Relaxed structures from a DFT study of Te on O's site in HfO2 (P21/c)

They can include metastable forms and reference structures, such as a clean host or a free molecule. Learned potentials proposed many of the starting structures, and made any amorphous part.

A periodic cell (Hf48O95Te), relaxed in HSE06:
144
Lattice="-4.2489 10.3633 -5.2169 4.2489 10.3633 5.2169 11.0918 -5.1816 -5.2374" pbc="T T T"
Hf 7.494 5.058 -8.817
O 6.03 6.413 -7.918
O 6.523 3.7 -7.666
O 6.585 9.042 -7.718
O 8.425 0.804 -7.013
O 3.308 6.006 -6.992
O 8.468 11.193 -7.036
Hf 5.086 10.116 -6.759
Hf 5.029 4.96 -6.695
O 8.218 5.687 -6.649
Hf 7.296 2.316 -6.27
Hf 7.307 7.514 -6.323
Hf 2.182 7.564 -6.305
O 9.041 -1.763 -6.059
O 9.081 3.304 -6.067
O 9.038 8.636 -6.069
O 3.889 3.425 -6.009
O 3.903 8.622 -6.032
O -1.222 8.68 -5.992
O 10.852 -3.992 -5.38
O 10.867 1.282 -5.351
O 10.828 6.445 -5.37
O 5.709 11.599 -5.35
O 10.84 11.59 -5.354
O 5.725 1.229 -5.33
O 5.696 6.427 -5.309
O 0.616 6.457 -5.327
O 0.671 11.675 -5.344
O 6.204 3.904 -5.103
O 1.092 9.137 -5.108
O 6.213 9.084 -5.123
O 7.984 12.05 -4.451
O 8.031 1.719 -4.382
O 2.913 6.933 -4.398
O 7.997 6.994 -4.364
O 2.908 12.148 -4.406
Hf 9.8 -2.409 -4.158
Hf 9.758 7.995 -4.162
Hf 9.665 13.065 -4.157
Hf -0.024 13.303 -4.152
Hf 4.646 2.801 -4.123
Hf 9.779 2.78 -4.149
Hf -0.474 8.001 -4.125
Hf 4.659 7.971 -4.141
Hf 4.665 13.174 -4.145
Hf 6.876 0.181 -3.703
Hf 12.055 0.233 -3.744
Hf 1.756 5.414 -3.699
Hf 6.891 5.395 -3.733
Hf 11.975 5.401 -3.729
Hf 6.84 10.541 -3.708
Hf 1.798 10.571 -3.681
Hf 11.976 10.551 -3.725
Hf 6.879 15.753 -3.713
Te -2.426 12.543 -3.637
O 8.619 4.339 -3.477
O 8.578 -0.906 -3.447
O 3.485 4.342 -3.427
O -1.732 9.456 -3.368
O 3.509 9.51 -3.427
O 8.595 9.517 -3.444
O 8.581 14.648 -3.43
O 3.529 14.729 -3.446
O 10.439 1.32 -2.753
O 10.413 6.511 -2.752
O 10.398 11.637 -2.752
O 5.311 1.327 -2.729
O 0.181 6.527 -2.723
O 5.312 6.515 -2.722
O 0.32 11.745 -2.725
O 5.3 11.692 -2.734
O 5.314 16.894 -2.737
O 5.784 -1.329 -2.499
O 5.797 3.842 -2.535
O 10.905 3.839 -2.532
O 0.689 3.869 -2.522
O 0.638 9.049 -2.514
O 5.799 9.018 -2.504
O 10.896 9.004 -2.529
O 5.798 14.195 -2.509
O 0.817 14.262 -2.495
O 7.614 0.837 -1.819
O 2.483 6.048 -1.784
O 7.608 6.023 -1.805
O 12.701 6.025 -1.827
O 2.54 11.214 -1.781
O 7.604 11.222 -1.817
O 2.557 16.457 -1.799
O 2.494 0.892 -1.746
Hf 9.348 4.98 -1.556
Hf 9.328 10.14 -1.553
Hf -0.877 15.35 -1.553
Hf 4.221 -0.19 -1.519
Hf -0.909 4.987 -1.528
Hf 4.231 5 -1.546
Hf -0.989 10.128 -1.479
Hf 4.24 10.147 -1.517
Hf 4.25 15.334 -1.532
Hf 1.332 2.443 -1.155
Hf 6.509 2.381 -1.161
Hf 11.514 2.357 -1.133
Hf 1.315 7.591 -1.097
Hf 6.452 7.558 -1.106
Hf 11.562 7.553 -1.104
Hf 1.355 12.727 -1.076
Hf 6.434 12.725 -1.088
Hf 1.331 17.927 -1.073
O 8.229 3.416 -0.869
O 3.155 3.425 -0.817
O 13.242 3.417 -0.848
O 3.06 8.636 -0.827
O 8.168 8.64 -0.822
O 3.076 13.819 -0.825
O 9.987 6.435 -0.129
O 4.872 6.489 -0.107
O 4.874 11.623 -0.111
O 0.188 4.023 0.032
O 5.553 4.066 0.018
O 10.482 3.922 0.09
O 0.217 9.136 0.095
O 5.367 9.125 0.117
O 10.479 9.095 0.091
O 0.26 14.276 0.092
O 5.366 14.305 0.104
O 0.162 19.362 0.117
O 12.303 6.891 0.792
O 2.017 7.014 0.828
O 7.206 6.961 0.79
O 2.063 12.097 0.807
O 7.165 12.09 0.829
O 2.056 17.263 0.818
Hf 3.792 8.007 1.081
Hf 8.926 8.008 1.077
Hf 3.793 13.178 1.07
Hf 6.077 5.498 1.532
Hf 5.999 10.581 1.54
O 2.912 4.643 1.667
O 2.627 9.535 1.775
O 7.731 9.51 1.822
O 2.623 14.681 1.792
O 4.509 6.595 2.526
O 4.441 11.726 2.488
O 4.924 9.07 2.742
Hf 3.323 10.136 3.689
